Relaxed surfaces of LaNb7O19 (P321)

Miller indices refer to the conventional cell with roughly a = 6.3 Å, c = 20.1 Å. A slab's termination, or an adsorbate's site, needn't be the most stable one. Unless it was free, the lattice is the bulk crystal's, which may come from another functional.

A (10-10) slab with H added as an adsorbate (1 H, 4 La, 28 Nb and 76 O atoms, net moment 1 μB), relaxed in HSE06+D4 with the first 54 atoms held:
109
Lattice="6.2547 0 0 0 20.1104 0 0 0 25.7904" pbc="T T F"
O 1.967 15.57 6.353
O 4.455 18.397 6.424
O 5.154 1.82 6.48
O 1.907 11.977 6.504
O 1.358 4.23 6.576
O 2.058 8.112 6.579
O 6.149 6.346 7.026
O 0.025 9.871 7.024
Nb 1.854 6.341 7.12
Nb 1.869 10.133 7.118
Nb 1.984 13.888 7.119
La 0.092 16.861 7.129
O 0.309 19.634 7.087
Nb 4.442 20.081 7.083
O 6.152 14.414 7.164
Nb 0.089 3.089 7.298
O 2.674 0.126 7.641
O 3.667 6.053 7.654
O 3.781 10.038 7.663
O 3.74 13.911 7.697
O 0.849 1.99 8.599
O 5.498 4.104 8.583
O 5.566 12.004 8.69
Nb 5.307 6.314 8.782
Nb 5.281 10.071 8.794
Nb 0.963 19.999 8.806
O 1.432 6.273 8.941
O 1.551 10.199 8.936
Nb 5.377 13.827 8.866
O 4.909 20.084 8.932
O 5.513 8.107 9.041
O 1.481 13.911 8.961
O 5.597 15.98 9.211
O 0.753 18.141 9.206
O 2.368 0 10.252
O 3.896 6.179 10.265
O 3.887 10.055 10.253
O 3.893 13.931 10.266
O 0 0.454 10.742
La 0 3.091 10.742
O 0 5.74 10.742
O 0 10.276 10.742
O 0 13.717 10.742
Nb 0 16.921 10.742
Nb 4.238 0 10.861
Nb 2.003 6.282 10.879
Nb 2.005 10.055 10.881
Nb 2.007 13.828 10.882
O 1.726 8.108 10.987
O 1.619 15.902 10.968
O 4.674 18.216 10.992
O 2.052 12.002 11.176
O 4.134 1.895 11.304
O 2.122 4.208 11.259
O 5.101 8.067 11.762
O 1.024 18.239 11.899
O 5.24 15.918 11.966
O 4.723 4.216 12.24
Nb 5.078 9.885 12.224
Nb 1.145 0.01 12.339
O 1.566 1.906 12.251
Nb 5.099 6.258 12.273
Nb 5.068 13.766 12.343
O 4.899 11.987 12.432
La 3.133 17.078 12.377
Nb 3.116 3.179 12.522
O 3.055 6.417 12.52
O 3.03 14.315 12.531
O 3.215 19.68 12.519
O 3.145 9.999 12.617
O 0.667 6.239 12.934
O 0.728 10.123 12.977
O 5.654 0.046 13.077
O 0.582 13.985 13.11
O 3.839 1.901 14.016
O 2.434 4.094 14.001
O 5.037 9.008 14.042
O 4.585 6.138 14.195
O 1.747 0.021 14.271
O 2.045 16.248 14.288
Nb 4.125 0.026 14.45
Nb 2.198 6.316 14.396
Nb 1.993 10.176 14.434
Nb 2.075 14.025 14.42
O 4.394 14.043 14.367
O 2.175 8.113 14.628
O 2.155 12.243 14.552
O 3.774 18.132 14.565
O 0.594 5.864 15.467
O 5.754 19.819 15.591
O 0.475 14.292 15.662
Nb 5.079 9.324 15.784
O 0.447 10.194 15.776
O 3.492 10.287 15.815
Nb 2.954 16.903 15.781
La 3.03 3.042 16.023
O 3.021 5.663 16.023
Nb 5.079 5.853 15.995
O 3.402 0.438 16.11
Nb 4.992 14.549 16.081
O 2.857 14.882 16.133
Nb 1.262 20.023 16.077
O 4.758 16.413 16.379
O 4.978 4.143 16.653
O 5.045 7.676 16.731
O 1.908 18.173 16.671
O 1.22 1.544 16.806
O 4.749 13.342 17.518
H 3.873 13.151 17.859

A (10-10) slab with H added as an adsorbate (1 H, 4 La, 28 Nb and 76 O atoms, net moment 1 μB), relaxed in HSE06+D4 with the first 54 atoms held:
109
Lattice="6.2547 0 0 0 20.1104 0 0 0 25.7904" pbc="T T F"
O 1.967 15.57 6.353
O 4.455 18.397 6.424
O 5.154 1.82 6.48
O 1.907 11.977 6.504
O 1.358 4.23 6.576
O 2.058 8.112 6.579
O 6.149 6.346 7.026
O 0.025 9.871 7.024
Nb 1.854 6.341 7.12
Nb 1.869 10.133 7.118
Nb 1.984 13.888 7.119
La 0.092 16.861 7.129
O 0.309 19.634 7.087
Nb 4.442 20.081 7.083
O 6.152 14.414 7.164
Nb 0.089 3.089 7.298
O 2.674 0.126 7.641
O 3.667 6.053 7.654
O 3.781 10.038 7.663
O 3.74 13.911 7.697
O 0.849 1.99 8.599
O 5.498 4.104 8.583
O 5.566 12.004 8.69
Nb 5.307 6.314 8.782
Nb 5.281 10.071 8.794
Nb 0.963 19.999 8.806
O 1.432 6.273 8.941
O 1.551 10.199 8.936
Nb 5.377 13.827 8.866
O 4.909 20.084 8.932
O 5.513 8.107 9.041
O 1.481 13.911 8.961
O 5.597 15.98 9.211
O 0.753 18.141 9.206
O 2.368 0 10.252
O 3.896 6.179 10.265
O 3.887 10.055 10.253
O 3.893 13.931 10.266
O 0 0.454 10.742
La 0 3.091 10.742
O 0 5.74 10.742
O 0 10.276 10.742
O 0 13.717 10.742
Nb 0 16.921 10.742
Nb 4.238 0 10.861
Nb 2.003 6.282 10.879
Nb 2.005 10.055 10.881
Nb 2.007 13.828 10.882
O 1.726 8.108 10.987
O 1.619 15.902 10.968
O 4.674 18.216 10.992
O 2.052 12.002 11.176
O 4.134 1.895 11.304
O 2.122 4.208 11.259
O 5.137 8.052 11.852
O 1.026 18.241 11.898
O 5.255 15.931 11.986
Nb 5.056 9.969 12.223
Nb 1.148 0.016 12.338
O 1.569 1.902 12.253
O 4.73 4.185 12.259
Nb 5.104 6.293 12.252
Nb 5.067 13.783 12.322
La 3.131 17.079 12.37
Nb 3.132 3.191 12.517
O 3.069 6.409 12.517
O 4.889 12.005 12.462
O 3.053 14.336 12.528
O 3.217 19.679 12.52
O 3.11 9.988 12.649
O 0.712 6.21 12.928
O 0.711 10.164 13.033
O 5.656 0.05 13.083
O 0.642 13.965 13.079
O 3.828 1.897 14.021
O 2.44 4.117 14.007
O 5.025 9.025 14.089
O 4.577 6.147 14.196
O 1.754 0.006 14.274
O 2.061 16.214 14.284
Nb 4.125 0.022 14.446
Nb 2.203 6.304 14.372
Nb 1.956 10.143 14.424
Nb 2.097 14.001 14.389
O 4.413 14.03 14.359
O 2.196 12.192 14.501
O 2.18 8.164 14.583
O 3.779 18.115 14.563
O 0.599 5.932 15.459
O 0.503 14.256 15.627
O 5.761 19.799 15.592
O 0.55 10.191 15.729
Nb 5.075 9.35 15.8
O 3.511 10.294 15.847
Nb 2.973 16.88 15.773
La 3.032 3.037 16.012
O 3.005 5.692 16.02
Nb 5.073 5.877 15.977
O 3.412 0.426 16.111
Nb 5.015 14.528 16.062
O 2.88 14.85 16.121
Nb 1.265 20.006 16.076
O 4.78 16.386 16.372
O 4.983 4.159 16.615
O 5.017 7.701 16.729
O 1.921 18.146 16.66
O 1.227 1.533 16.797
O 4.777 13.309 17.494
H 3.892 13.117 17.815

A (10-10) slab (4 La, 28 Nb and 76 O atoms), relaxed in HSE06+D4 with the first 54 atoms held:
108
Lattice="6.2547 0 0 0 20.1104 0 0 0 25.7904" pbc="T T F"
O 1.967 15.57 6.353
O 4.455 18.397 6.424
O 5.154 1.82 6.48
O 1.907 11.977 6.504
O 1.358 4.23 6.576
O 2.058 8.112 6.579
O 6.149 6.346 7.026
O 0.025 9.871 7.024
Nb 1.854 6.341 7.12
Nb 1.869 10.133 7.118
Nb 1.984 13.888 7.119
La 0.092 16.861 7.129
O 0.309 19.634 7.087
Nb 4.442 20.081 7.083
O 6.152 14.414 7.164
Nb 0.089 3.089 7.298
O 2.674 0.126 7.641
O 3.667 6.053 7.654
O 3.781 10.038 7.663
O 3.74 13.911 7.697
O 0.849 1.99 8.599
O 5.498 4.104 8.583
O 5.566 12.004 8.69
Nb 5.307 6.314 8.782
Nb 5.281 10.071 8.794
Nb 0.963 19.999 8.806
O 1.432 6.273 8.941
O 1.551 10.199 8.936
Nb 5.377 13.827 8.866
O 4.909 20.084 8.932
O 5.513 8.107 9.041
O 1.481 13.911 8.961
O 5.597 15.98 9.211
O 0.753 18.141 9.206
O 2.368 0 10.252
O 3.896 6.179 10.265
O 3.887 10.055 10.253
O 3.893 13.931 10.266
O 0 0.454 10.742
La 0 3.091 10.742
O 0 5.74 10.742
O 0 10.276 10.742
O 0 13.717 10.742
Nb 0 16.921 10.742
Nb 4.238 0 10.861
Nb 2.003 6.282 10.879
Nb 2.005 10.055 10.881
Nb 2.007 13.828 10.882
O 1.726 8.108 10.987
O 1.619 15.902 10.968
O 4.674 18.216 10.992
O 2.052 12.002 11.176
O 4.134 1.895 11.304
O 2.122 4.208 11.259
O 5.09 8.077 11.77
O 1.025 18.244 11.903
O 5.266 15.912 11.976
O 4.724 4.224 12.239
Nb 5.079 9.898 12.215
Nb 1.162 0.007 12.338
O 1.568 1.912 12.26
Nb 5.101 6.256 12.266
O 4.911 11.954 12.397
Nb 5.069 13.757 12.365
La 3.14 17.055 12.363
Nb 3.118 3.177 12.536
O 3.056 6.424 12.52
O 3.075 14.354 12.504
O 3.227 19.686 12.514
O 3.148 9.984 12.639
O 0.671 6.255 12.922
O 0.748 10.115 12.955
O 0.688 13.976 13.01
O 5.677 0.066 13.098
O 3.833 1.899 13.998
O 2.461 4.117 14.018
O 5.089 9.019 14.06
O 4.599 6.146 14.185
O 4.482 13.924 14.317
O 2.153 16.194 14.27
O 1.772 20.099 14.275
Nb 2.2 6.36 14.4
Nb 1.97 10.273 14.415
O 2.221 12.145 14.42
Nb 2.096 14.069 14.404
Nb 4.158 20.106 14.444
O 3.818 18.132 14.541
O 2.199 8.169 14.588
O 0.606 5.936 15.46
O 0.62 14.247 15.538
O 5.787 19.764 15.599
O 0.551 10.24 15.689
Nb 5.1 9.359 15.785
O 3.516 10.265 15.784
Nb 3.072 16.888 15.814
La 3.05 2.973 16.006
O 3.037 5.764 16.034
Nb 5.072 5.876 15.982
O 3.457 0.464 16.094
Nb 5.049 14.49 16.11
O 2.962 14.878 16.078
Nb 1.287 19.977 16.078
O 4.776 16.447 16.485
O 4.991 4.163 16.601
O 5.064 7.735 16.71
O 1.99 18.169 16.674
O 1.251 1.512 16.796
O 4.933 13.357 17.365

A (10-10) slab with H added as an adsorbate (1 H, 4 La, 28 Nb and 76 O atoms, net moment 1 μB), relaxed in r2SCAN with the first 34 atoms held:
109
Lattice="6.2547 0 0 0 20.1104 0 0 0 25.7904" pbc="T T F"
O 1.97 15.567 6.352
O 4.455 18.395 6.421
O 5.152 1.821 6.481
O 1.91 11.975 6.503
O 1.357 4.232 6.574
O 2.057 8.111 6.575
O 6.146 6.348 7.024
O 0.025 9.876 7.021
Nb 1.853 6.34 7.118
Nb 1.871 10.129 7.115
Nb 1.985 13.886 7.118
La 0.094 16.859 7.127
O 0.307 19.635 7.084
Nb 4.444 20.078 7.082
O 6.154 14.415 7.162
Nb 0.088 3.088 7.297
O 2.673 0.119 7.642
O 3.665 6.056 7.655
O 3.779 10.041 7.668
O 3.742 13.91 7.698
O 0.849 1.99 8.598
O 5.497 4.103 8.582
O 5.567 12.005 8.69
Nb 5.309 6.314 8.781
Nb 5.285 10.072 8.794
Nb 0.965 19.998 8.805
O 1.428 6.274 8.938
O 1.544 10.19 8.934
Nb 5.377 13.827 8.865
O 4.908 20.082 8.931
O 5.513 8.107 9.039
O 1.482 13.908 8.96
O 5.598 15.98 9.21
O 0.753 18.141 9.204
O 2.539 20.041 10.232
O 3.823 6.222 10.343
O 3.826 10.086 10.358
O 3.853 13.979 10.392
O 6.167 5.68 10.591
O 6.183 10.307 10.623
O 0.148 0.442 10.691
O 6.197 13.759 10.692
Nb 0.015 16.904 10.736
La 0.06 3.077 10.786
Nb 4.316 0.023 10.87
O 1.69 8.099 10.948
O 1.653 15.941 10.923
Nb 1.902 6.3 10.977
Nb 1.902 10.094 11.029
Nb 1.938 13.856 11.011
O 4.785 18.238 10.974
O 2.178 4.157 11.144
O 2.001 12.033 11.207
O 4.239 1.903 11.285
O 5.108 8.125 11.931
O 5.264 15.95 12.048
O 1.119 18.225 11.968
Nb 5.001 6.334 12.138
Nb 5.043 10.089 12.194
O 1.69 1.881 12.271
O 4.75 12.02 12.306
Nb 5.025 13.832 12.273
O 4.813 4.195 12.368
Nb 1.278 20.101 12.357
Nb 3.166 3.251 12.487
La 3.177 17.032 12.467
O 3.064 6.234 12.635
O 3.022 9.807 12.614
O 3.026 14.447 12.628
O 3.353 19.675 12.599
O 0.699 6.093 12.777
O 0.648 10.051 12.852
O 0.648 13.945 12.946
O 5.815 0.094 13.15
O 4.013 1.963 14.036
O 2.369 4.016 14.035
O 4.893 6.699 14.163
O 4.589 10.081 14.268
O 2.211 12.007 14.275
O 4.482 13.826 14.302
O 1.938 0.016 14.358
Nb 1.964 6.216 14.392
Nb 4.276 0.123 14.475
O 2.09 8.005 14.538
Nb 2.228 10.057 14.516
Nb 2.108 13.827 14.522
O 2.336 16.088 14.693
O 4.081 18.139 14.681
O 0.571 5.807 15.635
O 0.581 10.089 15.57
O 0.452 14.071 15.608
O 5.927 19.91 15.691
O 3.179 5.69 15.883
Nb 5.012 6.403 15.927
Nb 3.264 17.043 15.943
La 3.193 3.057 16.029
Nb 5.041 10.104 16.036
Nb 4.907 13.823 16.085
Nb 1.439 0.011 16.169
O 3.58 0.579 16.184
O 3.053 10.049 16.211
O 2.909 13.813 16.244
O 5.061 8.135 16.648
O 5.047 11.996 16.642
O 4.5 15.85 16.662
O 1.373 1.733 16.829
O 2.142 18.338 16.824
O 5.014 4.5 16.947
H 5.906 4.176 17.111

A (10-10) slab with H added as an adsorbate (1 H, 4 La, 28 Nb and 76 O atoms, net moment 1 μB), relaxed in r2SCAN with the first 34 atoms held:
109
Lattice="6.2547 0 0 0 20.1104 0 0 0 25.7904" pbc="T T F"
O 1.97 15.567 6.352
O 4.455 18.395 6.421
O 5.152 1.821 6.481
O 1.91 11.975 6.503
O 1.357 4.232 6.574
O 2.057 8.111 6.575
O 6.146 6.348 7.024
O 0.025 9.876 7.021
Nb 1.853 6.34 7.118
Nb 1.871 10.129 7.115
Nb 1.985 13.886 7.118
La 0.094 16.859 7.127
O 0.307 19.635 7.084
Nb 4.444 20.078 7.082
O 6.154 14.415 7.162
Nb 0.088 3.088 7.297
O 2.673 0.119 7.642
O 3.665 6.056 7.655
O 3.779 10.041 7.668
O 3.742 13.91 7.698
O 0.849 1.99 8.598
O 5.497 4.103 8.582
O 5.567 12.005 8.69
Nb 5.309 6.314 8.781
Nb 5.285 10.072 8.794
Nb 0.965 19.998 8.805
O 1.428 6.274 8.938
O 1.544 10.19 8.934
Nb 5.377 13.827 8.865
O 4.908 20.082 8.931
O 5.513 8.107 9.039
O 1.482 13.908 8.96
O 5.598 15.98 9.21
O 0.753 18.141 9.204
O 2.541 20.049 10.231
O 3.845 6.212 10.312
O 3.829 10.054 10.366
O 3.855 13.971 10.397
O 6.177 5.68 10.613
O 6.168 10.248 10.634
O 0.157 0.445 10.708
O 6.197 13.781 10.695
Nb 0.02 16.903 10.736
La 0.072 3.055 10.794
Nb 4.315 0.029 10.869
Nb 1.896 6.314 10.927
O 1.684 8.108 10.94
O 1.67 15.953 10.913
Nb 1.885 10.108 11.029
Nb 1.938 13.871 11.013
O 4.799 18.242 10.976
O 2.158 4.162 11.232
O 1.988 12.043 11.166
O 4.239 1.897 11.311
O 1.128 18.226 11.982
O 5.088 8.082 12.119
O 5.28 15.952 12.054
Nb 5.031 6.273 12.178
Nb 5.003 10.065 12.196
O 1.695 1.888 12.333
O 4.812 4.172 12.345
O 4.79 12.009 12.307
Nb 5 13.825 12.262
Nb 1.295 20.091 12.383
O 3.052 6.286 12.515
La 3.197 17.033 12.464
Nb 3.167 3.236 12.554
O 3.008 9.904 12.607
O 3.036 14.459 12.634
O 3.373 19.672 12.599
O 0.705 6.147 12.847
O 0.66 10.089 12.869
O 0.667 13.95 12.95
O 5.849 0.097 13.193
O 4.016 1.943 14.063
O 2.52 4.112 14.14
O 4.45 6.202 14.306
Nb 2.173 6.31 14.298
O 4.596 9.952 14.275
O 2.213 12.057 14.293
O 4.559 13.774 14.29
O 2.257 8.094 14.44
O 1.984 20.091 14.382
Nb 4.309 0.097 14.499
Nb 2.108 10.125 14.494
Nb 1.989 13.888 14.528
O 2.376 16.058 14.699
O 4.117 18.124 14.671
O 0.586 6.124 15.476
O 0.576 10.035 15.556
O 0.486 14.146 15.627
O 5.968 19.874 15.718
Nb 3.314 17.028 15.95
La 3.311 3.017 16.124
Nb 5.104 6.268 16.058
Nb 4.939 9.989 16.051
Nb 4.85 13.737 16.076
O 3.643 0.555 16.211
O 2.9 5.992 16.247
O 3.049 10.131 16.233
Nb 1.477 20.088 16.195
O 2.964 13.807 16.27
O 5.104 11.943 16.605
O 5.027 8.107 16.715
O 4.528 15.85 16.67
O 1.446 1.68 16.869
O 4.947 4.602 16.857
H 2.317 6.443 16.863
O 2.2 18.311 16.852

A (10-10) slab with H added as an adsorbate (1 H, 4 La, 28 Nb and 76 O atoms, net moment 1 μB), relaxed in r2SCAN with the first 34 atoms held:
109
Lattice="6.2547 0 0 0 20.1104 0 0 0 25.7904" pbc="T T F"
O 1.97 15.567 6.352
O 4.455 18.395 6.421
O 5.152 1.821 6.481
O 1.91 11.975 6.503
O 1.357 4.232 6.574
O 2.057 8.111 6.575
O 6.146 6.348 7.024
O 0.025 9.876 7.021
Nb 1.853 6.34 7.118
Nb 1.871 10.129 7.115
Nb 1.985 13.886 7.118
La 0.094 16.859 7.127
O 0.307 19.635 7.084
Nb 4.444 20.078 7.082
O 6.154 14.415 7.162
Nb 0.088 3.088 7.297
O 2.673 0.119 7.642
O 3.665 6.056 7.655
O 3.779 10.041 7.668
O 3.742 13.91 7.698
O 0.849 1.99 8.598
O 5.497 4.103 8.582
O 5.567 12.005 8.69
Nb 5.309 6.314 8.781
Nb 5.285 10.072 8.794
Nb 0.965 19.998 8.805
O 1.428 6.274 8.938
O 1.544 10.19 8.934
Nb 5.377 13.827 8.865
O 4.908 20.082 8.931
O 5.513 8.107 9.039
O 1.482 13.908 8.96
O 5.598 15.98 9.21
O 0.753 18.141 9.204
O 2.547 20.041 10.222
O 3.831 6.232 10.341
O 3.836 10.082 10.315
O 3.845 13.952 10.396
O 6.165 5.682 10.598
O 0.153 0.438 10.696
O 6.18 10.286 10.652
O 6.194 13.749 10.697
Nb 0.014 16.909 10.741
La 0.06 3.075 10.785
Nb 4.312 0.028 10.877
O 1.651 8.144 10.919
Nb 1.924 10.091 10.943
O 1.653 15.929 10.938
Nb 1.88 6.318 10.975
Nb 1.94 13.858 11.016
O 4.794 18.231 10.979
O 2.157 4.187 11.203
O 1.973 12.022 11.21
O 4.242 1.896 11.297
O 5.264 15.936 12.044
O 1.126 18.221 11.974
O 5.091 8.123 12.084
Nb 5.022 6.289 12.193
Nb 5.044 10.062 12.21
O 1.686 1.889 12.288
O 4.778 4.197 12.311
Nb 5.031 13.821 12.288
O 4.774 12 12.351
Nb 1.277 20.096 12.385
Nb 3.15 3.235 12.522
O 3.031 9.855 12.543
La 3.191 17.042 12.484
O 3.022 6.379 12.56
O 3.031 14.435 12.639
O 3.368 19.67 12.6
O 0.695 6.153 12.794
O 0.656 10.051 12.957
O 0.651 13.942 12.961
O 5.838 0.102 13.172
O 4.009 1.982 14.07
O 2.449 4.115 14.054
O 4.569 6.235 14.222
O 4.477 9.992 14.324
Nb 2.157 10.053 14.341
O 2.203 12.017 14.258
O 4.483 13.827 14.325
O 1.976 0.016 14.369
Nb 2.198 6.284 14.421
Nb 4.281 0.149 14.519
Nb 2.117 13.837 14.531
O 2.302 8.127 14.586
O 2.359 16.068 14.717
O 4.111 18.126 14.693
O 0.565 6.215 15.474
O 0.559 10.083 15.56
O 0.463 14.064 15.626
O 5.959 19.948 15.701
Nb 5.05 6.267 16.044
Nb 3.292 17.044 15.96
La 3.287 3.219 16.119
O 2.99 5.747 16.083
Nb 5.068 10.023 16.059
Nb 4.919 13.788 16.108
Nb 1.475 0.037 16.192
O 3.617 0.536 16.22
O 2.964 10.299 16.309
O 2.911 13.718 16.263
O 4.955 8.176 16.67
H 2.626 11.107 16.711
O 5.071 11.971 16.681
O 4.484 15.798 16.69
O 1.457 1.733 16.845
O 5.079 4.589 16.838
O 2.17 18.319 16.833

A (10-10) slab with H added as an adsorbate (1 H, 4 La, 28 Nb and 76 O atoms, net moment 1 μB), relaxed in r2SCAN with the first 34 atoms held:
109
Lattice="6.2547 0 0 0 20.1104 0 0 0 25.7904" pbc="T T F"
O 1.97 15.567 6.352
O 4.455 18.395 6.421
O 5.152 1.821 6.481
O 1.91 11.975 6.503
O 1.357 4.232 6.574
O 2.057 8.111 6.575
O 6.146 6.348 7.024
O 0.025 9.876 7.021
Nb 1.853 6.34 7.118
Nb 1.871 10.129 7.115
Nb 1.985 13.886 7.118
La 0.094 16.859 7.127
O 0.307 19.635 7.084
Nb 4.444 20.078 7.082
O 6.154 14.415 7.162
Nb 0.088 3.088 7.297
O 2.673 0.119 7.642
O 3.665 6.056 7.655
O 3.779 10.041 7.668
O 3.742 13.91 7.698
O 0.849 1.99 8.598
O 5.497 4.103 8.582
O 5.567 12.005 8.69
Nb 5.309 6.314 8.781
Nb 5.285 10.072 8.794
Nb 0.965 19.998 8.805
O 1.428 6.274 8.938
O 1.544 10.19 8.934
Nb 5.377 13.827 8.865
O 4.908 20.082 8.931
O 5.513 8.107 9.039
O 1.482 13.908 8.96
O 5.598 15.98 9.21
O 0.753 18.141 9.204
O 2.547 20.037 10.221
O 3.833 6.209 10.329
O 3.825 10.083 10.356
O 3.859 13.94 10.369
O 6.17 5.665 10.592
O 6.178 10.292 10.646
O 0.152 0.435 10.699
O 6.191 13.767 10.709
Nb 0.024 16.91 10.741
La 0.061 3.071 10.784
Nb 4.309 0.025 10.875
O 1.693 8.137 10.927
Nb 1.944 13.857 10.946
O 1.665 15.943 10.918
Nb 1.881 6.312 10.965
Nb 1.903 10.087 11.022
O 4.79 18.231 10.977
O 2.164 4.166 11.192
O 1.986 12.05 11.184
O 4.239 1.889 11.302
O 5.111 8.098 12.004
O 5.269 15.944 12.049
O 1.124 18.218 11.981
Nb 5.024 6.291 12.174
Nb 4.998 10.052 12.19
O 1.686 1.88 12.303
O 4.793 4.174 12.325
Nb 4.99 13.83 12.266
O 4.817 12.014 12.403
Nb 1.262 20.097 12.391
Nb 3.157 3.237 12.513
O 3.031 6.339 12.549
La 3.2 17.064 12.469
O 3.033 9.954 12.626
O 3.021 14.455 12.581
O 3.36 19.661 12.607
O 0.708 6.147 12.783
O 0.671 10.072 12.906
O 0.649 13.955 13.002
O 5.822 0.092 13.175
O 3.995 1.962 14.085
O 2.454 4.111 14.053
O 4.567 6.256 14.213
O 4.741 9.655 14.248
O 2.236 12.061 14.202
O 4.398 13.904 14.344
Nb 2.189 6.278 14.397
Nb 2.054 13.849 14.366
O 1.96 20.103 14.377
Nb 4.258 0.136 14.52
O 2.24 8.127 14.532
Nb 1.996 10.068 14.471
O 2.352 16.01 14.726
O 4.094 18.087 14.707
O 0.574 6.115 15.446
O 0.573 10.221 15.64
O 0.487 14.106 15.581
O 5.936 19.912 15.701
Nb 5.046 6.197 16.026
Nb 4.917 9.892 16
Nb 3.269 17.007 15.965
La 3.24 3.191 16.117
O 3.005 5.748 16.075
O 3.093 10.337 16.141
Nb 4.982 13.785 16.091
Nb 1.45 0.002 16.197
O 3.589 0.502 16.228
O 2.863 13.581 16.36
O 5.099 12.022 16.591
H 2.63 12.682 16.634
O 4.983 8.087 16.689
O 4.421 15.73 16.724
O 5.067 4.507 16.795
O 2.14 18.267 16.83
O 1.422 1.691 16.86

A (10-10) slab (4 La, 28 Nb and 76 O atoms), relaxed in r2SCAN with the first 34 atoms held:
108
Lattice="6.2547 0 0 0 20.1104 0 0 0 25.7904" pbc="T T F"
O 1.97 15.567 6.352
O 4.455 18.395 6.421
O 5.152 1.821 6.481
O 1.91 11.975 6.503
O 1.357 4.232 6.574
O 2.057 8.111 6.575
O 6.146 6.348 7.024
O 0.025 9.876 7.021
Nb 1.853 6.34 7.118
Nb 1.871 10.129 7.115
Nb 1.985 13.886 7.118
La 0.094 16.859 7.127
O 0.307 19.635 7.084
Nb 4.444 20.078 7.082
O 6.154 14.415 7.162
Nb 0.088 3.088 7.297
O 2.673 0.119 7.642
O 3.665 6.056 7.655
O 3.779 10.041 7.668
O 3.742 13.91 7.698
O 0.849 1.99 8.598
O 5.497 4.103 8.582
O 5.567 12.005 8.69
Nb 5.309 6.314 8.781
Nb 5.285 10.072 8.794
Nb 0.965 19.998 8.805
O 1.428 6.274 8.938
O 1.544 10.19 8.934
Nb 5.377 13.827 8.865
O 4.908 20.082 8.931
O 5.513 8.107 9.039
O 1.482 13.908 8.96
O 5.598 15.98 9.21
O 0.753 18.141 9.204
O 2.545 20.039 10.222
O 3.837 6.213 10.334
O 3.831 10.057 10.361
O 3.857 13.972 10.409
O 6.17 5.666 10.591
O 6.175 10.287 10.634
O 0.155 0.439 10.698
O 6.192 13.761 10.689
Nb 0.017 16.906 10.738
La 0.066 3.067 10.78
Nb 4.313 0.031 10.873
O 1.674 8.136 10.92
O 1.664 15.944 10.919
Nb 1.879 6.316 10.962
Nb 1.904 10.095 11.021
Nb 1.929 13.868 11.02
O 4.801 18.235 10.977
O 2.163 4.174 11.186
O 1.98 12.041 11.161
O 4.241 1.898 11.287
O 5.076 8.105 12.021
O 5.277 15.938 12.048
O 1.125 18.223 11.98
Nb 5.022 6.272 12.177
Nb 5.031 10.034 12.196
O 1.692 1.89 12.293
O 4.793 4.189 12.312
O 4.79 12.001 12.32
Nb 5.007 13.812 12.263
Nb 1.283 20.094 12.383
Nb 3.151 3.237 12.513
O 3.028 6.327 12.545
La 3.2 17.047 12.473
O 3.019 9.947 12.617
O 3.033 14.451 12.638
O 3.371 19.675 12.594
O 0.699 6.155 12.775
O 0.66 10.073 12.866
O 0.676 13.948 12.916
O 5.845 0.114 13.176
O 4.006 1.978 14.056
O 2.461 4.119 14.052
O 4.589 6.252 14.2
O 2.244 12.056 14.237
O 4.67 9.808 14.252
O 4.562 13.798 14.276
O 1.982 0.006 14.37
Nb 2.196 6.292 14.402
Nb 4.292 0.145 14.514
O 2.306 8.126 14.506
Nb 2.129 10.098 14.515
Nb 2.055 13.867 14.523
O 2.394 16.066 14.691
O 4.122 18.139 14.674
O 0.585 6.156 15.443
O 0.6 10.12 15.581
O 0.502 14.145 15.591
O 5.965 19.926 15.703
Nb 3.32 17.045 15.947
Nb 5.054 6.227 16.025
Nb 4.974 9.944 16.023
La 3.272 3.179 16.106
O 3.021 5.77 16.068
Nb 4.903 13.748 16.067
Nb 1.478 0.019 16.191
O 3.63 0.559 16.211
O 3.085 10.261 16.186
O 2.97 13.794 16.235
O 5.132 11.971 16.576
O 5.016 8.125 16.676
O 4.527 15.838 16.663
O 1.455 1.718 16.847
O 5.091 4.551 16.801
O 2.197 18.324 16.83
